Relaxed structures from a DFT study of Ru (P63/mmc); in biaxial tension in (10-10)

They can include metastable forms, forms that only their symmetry keeps from distorting, and reference structures, such as a clean host or a free molecule. Many lattices were held, and may come from another functional.

The crystal (Ru), relaxed in r2SCAN with its biaxial tensile strain held at 0.8% and its other strains free:
{"group": "Cmcm", "cell": {"a": 2.726, "b": 4.66, "c": 4.294}, "sites": [["Ru", "4c", 0, 0.3329, 0.25]]}

The crystal (Ru), relaxed in r2SCAN with its biaxial tensile strain held at 2% and its other strains free:
{"group": "Cmcm", "cell": {"a": 2.758, "b": 4.627, "c": 4.346}, "sites": [["Ru", "4c", 0, 0.3322, 0.75]]}

The crystal (Ru), relaxed in r2SCAN with its biaxial tensile strain held at 4% and its other strains free:
{"group": "Cmcm", "cell": {"a": 2.812, "b": 4.575, "c": 4.431}, "sites": [["Ru", "4c", 0, 0.3313, 0.25]]}

The crystal (Ru), relaxed in r2SCAN with its biaxial tensile strain held at 6% and its other strains free:
{"group": "Cmcm", "cell": {"a": 2.866, "b": 4.526, "c": 4.516}, "sites": [["Ru", "4c", 0, 0.3305, 0.75]]}

The crystal (Ru), relaxed in r2SCAN with its biaxial tensile strain held at 8% and its other strains free:
{"group": "Cmcm", "cell": {"a": 2.921, "b": 4.479, "c": 4.601}, "sites": [["Ru", "4c", 0, 0.1702, 0.25]]}

The crystal (Ru), relaxed in r2SCAN with its biaxial tensile strain held at 10% and its other strains free:
{"group": "Cmcm", "cell": {"a": 2.975, "b": 4.424, "c": 4.686}, "sites": [["Ru", "4c", 0, 0.329, 0.75]]}

The crystal (Ru), relaxed in r2SCAN with its biaxial tensile strain held at 12% and its other strains free:
{"group": "Cmcm", "cell": {"a": 3.029, "b": 4.368, "c": 4.772}, "sites": [["Ru", "4c", 0, 0.3284, 0.75]]}

The crystal (Ru), relaxed in r2SCAN with its biaxial tensile strain held at 14% and its other strains free:
{"group": "Cmcm", "cell": {"a": 3.083, "b": 4.291, "c": 4.857}, "sites": [["Ru", "4c", 0, 0.3279, 0.75]]}

The crystal (Ru), relaxed in r2SCAN with its biaxial tensile strain held at 16% and its other strains free:
{"group": "Cmcm", "cell": {"a": 3.137, "b": 4.171, "c": 4.942}, "sites": [["Ru", "4c", 0, 0.3273, 0.25]]}

The crystal (Ru), relaxed in r2SCAN with its biaxial tensile strain held at 15% and its other strains free:
{"group": "Cmcm", "cell": {"a": 3.11, "b": 4.233, "c": 4.899}, "sites": [["Ru", "4c", 0, 0.3276, 0.75]]}

The crystal (Ru), relaxed in r2SCAN with its biaxial tensile strain held at 13.02% and its other strains free:
{"group": "Cmcm", "cell": {"a": 3.056, "b": 4.331, "c": 4.815}, "sites": [["Ru", "4c", 0, 0.1718, 0.25]]}

The crystal (Ru), relaxed in PBEsol with its biaxial tensile strain held at 0.8% and its other strains free:
{"group": "Cmcm", "cell": {"a": 2.713, "b": 4.639, "c": 4.281}, "sites": [["Ru", "4c", 0, 0.1672, 0.25]]}

The crystal (Ru), relaxed in PBEsol with its biaxial tensile strain held at 2% and its other strains free:
{"group": "Cmcm", "cell": {"a": 2.746, "b": 4.606, "c": 4.332}, "sites": [["Ru", "4c", 0, 0.1678, 0.25]]}

The crystal (Ru), relaxed in PBEsol with its biaxial tensile strain held at 4% and its other strains free:
{"group": "Cmcm", "cell": {"a": 2.799, "b": 4.555, "c": 4.417}, "sites": [["Ru", "4c", 0, 0.1688, 0.25]]}

The crystal (Ru), relaxed in PBEsol with its biaxial tensile strain held at 6% and its other strains free:
{"group": "Cmcm", "cell": {"a": 2.853, "b": 4.506, "c": 4.502}, "sites": [["Ru", "4c", 0, 0.1696, 0.25]]}

The crystal (Ru), relaxed in PBEsol with its biaxial tensile strain held at 8% and its other strains free:
{"group": "Cmcm", "cell": {"a": 2.907, "b": 4.457, "c": 4.587}, "sites": [["Ru", "4c", 0, 0.1704, 0.75]]}

The crystal (Ru), relaxed in PBEsol with its biaxial tensile strain held at 10% and its other strains free:
{"group": "Cmcm", "cell": {"a": 2.961, "b": 4.406, "c": 4.672}, "sites": [["Ru", "4c", 0, 0.1712, 0.25]]}

The crystal (Ru), relaxed in PBEsol with its biaxial tensile strain held at 12% and its other strains free:
{"group": "Cmcm", "cell": {"a": 3.015, "b": 4.351, "c": 4.757}, "sites": [["Ru", "4c", 0, 0.1718, 0.25]]}

The crystal (Ru), relaxed in PBEsol with its biaxial tensile strain held at 14% and its other strains free:
{"group": "Cmcm", "cell": {"a": 3.069, "b": 4.277, "c": 4.842}, "sites": [["Ru", "4c", 0, 0.1725, 0.25]]}

The crystal (Ru), relaxed in PBEsol with its biaxial tensile strain held at 16% and its other strains free:
{"group": "Cmcm", "cell": {"a": 3.122, "b": 4.164, "c": 4.927}, "sites": [["Ru", "4c", 0, 0.1733, 0.25]]}

The crystal (Ru), relaxed in PBEsol with its biaxial tensile strain held at 15% and its other strains free:
{"group": "Cmcm", "cell": {"a": 3.096, "b": 4.223, "c": 4.884}, "sites": [["Ru", "4c", 0, 0.1729, 0.25]]}

The crystal (Ru), relaxed in PBEsol with its biaxial tensile strain held at 13.14% and its other strains free:
{"group": "Cmcm", "cell": {"a": 3.046, "b": 4.31, "c": 4.805}, "sites": [["Ru", "4c", 0, 0.1722, 0.25]]}

The crystal (Ru), relaxed in RPBE with its biaxial tensile strain held at 0.8% and its other strains free:
{"group": "Cmcm", "cell": {"a": 2.757, "b": 4.714, "c": 4.346}, "sites": [["Ru", "4c", 0, 0.3329, 0.75]]}

The crystal (Ru), relaxed in RPBE with its biaxial tensile strain held at 2% and its other strains free:
{"group": "Cmcm", "cell": {"a": 2.79, "b": 4.682, "c": 4.397}, "sites": [["Ru", "4c", 0, 0.3323, 0.75]]}

The crystal (Ru), relaxed in RPBE with its biaxial tensile strain held at 4% and its other strains free:
{"group": "Cmcm", "cell": {"a": 2.844, "b": 4.632, "c": 4.484}, "sites": [["Ru", "4c", 0, 0.1686, 0.25]]}

The crystal (Ru), relaxed in RPBE with its biaxial tensile strain held at 6% and its other strains free:
{"group": "Cmcm", "cell": {"a": 2.899, "b": 4.584, "c": 4.57}, "sites": [["Ru", "4c", 0, 0.1693, 0.25]]}

The crystal (Ru), relaxed in RPBE with its biaxial tensile strain held at 8% and its other strains free:
{"group": "Cmcm", "cell": {"a": 2.954, "b": 4.536, "c": 4.656}, "sites": [["Ru", "4c", 0, 0.3299, 0.25]]}

The crystal (Ru), relaxed in RPBE with its biaxial tensile strain held at 10% and its other strains free:
{"group": "Cmcm", "cell": {"a": 3.008, "b": 4.487, "c": 4.742}, "sites": [["Ru", "4c", 0, 0.1707, 0.75]]}

The crystal (Ru), relaxed in RPBE with its biaxial tensile strain held at 12% and its other strains free:
{"group": "Cmcm", "cell": {"a": 3.063, "b": 4.432, "c": 4.829}, "sites": [["Ru", "4c", 0, 0.1714, 0.25]]}

The crystal (Ru), relaxed in RPBE with its biaxial tensile strain held at 14% and its other strains free:
{"group": "Cmcm", "cell": {"a": 3.118, "b": 4.36, "c": 4.915}, "sites": [["Ru", "4c", 0, 0.172, 0.25]]}

The crystal (Ru), relaxed in RPBE with its biaxial tensile strain held at 16% and its other strains free:
{"group": "Cmcm", "cell": {"a": 3.173, "b": 4.244, "c": 5.001}, "sites": [["Ru", "4c", 0, 0.1727, 0.25]]}

The crystal (Ru), relaxed in RPBE with its biaxial tensile strain held at 15% and its other strains free:
{"group": "Cmcm", "cell": {"a": 3.145, "b": 4.307, "c": 4.958}, "sites": [["Ru", "4c", 0, 0.1723, 0.25]]}

The crystal (Ru), relaxed in RPBE with its biaxial tensile strain held at 13.17% and its other strains free:
{"group": "Cmcm", "cell": {"a": 3.095, "b": 4.391, "c": 4.879}, "sites": [["Ru", "4c", 0, 0.1716, 0.25]]}
